Relaxed surfaces of MgKSb (P4/nmm)

Miller indices refer to the conventional cell with roughly a = 4.8 Å, c = 8.1 Å. A slab's termination, or an adsorbate's site, needn't be the most stable one. Unless it was free, the lattice is the bulk crystal's, which may come from another functional.

A (001) slab (4 K, 4 Mg and 4 Sb atoms), relaxed in r2SCAN+rVV10:
12
Lattice="4.7979 0 0 0 4.7979 0 0 0 29.5175" pbc="T T F"
K 3.598 3.598 7.819
Sb 1.199 1.199 9.015
Mg 3.598 1.199 10.672
Mg 1.199 3.598 10.672
Sb 3.598 3.598 12.316
K 1.199 1.199 13.555
K 3.598 3.598 15.962
Sb 1.199 1.199 17.201
Mg 3.598 1.199 18.845
Mg 1.199 3.598 18.845
Sb 3.598 3.598 20.502
K 1.199 1.199 21.699
